Relaxed point defects in ThMg16Al12 (I-43m)

Each is one defect in a periodic cell, named by the atoms that it adds and removes. Nearby atoms may have rearranged, and its site needn't be the most stable one. Unless it was free, the lattice is the bulk crystal's, which may come from another functional.

One interstitial H atom (Al24HMg32Th2), relaxed in r2SCAN with the lattice free:
59
Lattice="-10.5171 0.0238 -0.0308 0.0238 -10.5279 0.0185 0.0309 -0.0186 10.5403" pbc="T T T"
Th 0.009 -10.52 0.018
Mg -3.75 -6.746 0.407
Mg -6.756 -3.75 0.389
Al -9.565 -2.903 0.935
Al -7.599 -0.937 0.903
Al -2.909 -9.553 0.989
Al -0.948 -7.59 0.986
Mg -5.632 -9.001 1.488
Mg -9.018 -5.626 1.497
Mg -1.479 -4.862 1.501
Mg -4.873 -1.477 1.485
Mg -8.578 -8.567 1.914
Mg -1.939 -1.928 1.944
Al -6.217 -6.211 2.348
Al -4.285 -4.295 2.338
Al -9.567 -0.933 2.9
Al -0.946 -9.559 2.951
Mg -7.159 -3.345 3.317
Mg -3.313 -7.186 3.353
Mg -6.779 -0.326 3.644
Mg -3.759 -10.126 3.799
Mg -0.378 -6.75 3.798
Mg -10.11 -3.738 3.757
Al -6.194 -8.173 4.318
Al -8.171 -6.191 4.321
Al -2.329 -4.288 4.301
Al -4.288 -2.327 4.3
Mg -9.012 -9 4.856
Mg -1.487 -1.491 4.88
Th -5.241 -5.246 5.285
H -7.054 -1.056 5.448
Mg -9.041 -1.468 5.643
Mg -1.463 -9.036 5.683
Al -4.268 -8.201 6.238
Al -2.301 -6.223 6.231
Al -8.148 -4.255 6.254
Al -6.143 -2.376 6.314
Mg -6.686 -10.112 6.761
Mg -10.093 -6.744 6.755
Mg -0.368 -3.787 6.775
Mg -3.74 -0.401 6.778
Mg -7.155 -7.193 7.214
Mg -3.292 -3.354 7.231
Al -9.506 -9.575 7.584
Al -0.958 -0.985 7.619
Al -4.246 -6.263 8.212
Al -6.171 -4.362 8.235
Mg -1.889 -8.609 8.626
Mg -8.573 -1.928 8.58
Mg -9.001 -4.863 9.049
Mg -5.642 -1.494 9.043
Mg -4.818 -9.042 9.061
Mg -1.462 -5.672 9.056
Al -7.556 -9.543 9.559
Al -9.519 -7.593 9.554
Al -0.944 -2.942 9.584
Al -2.913 -0.968 9.582
Mg -6.706 -6.747 10.148
Mg -3.744 -3.786 10.153
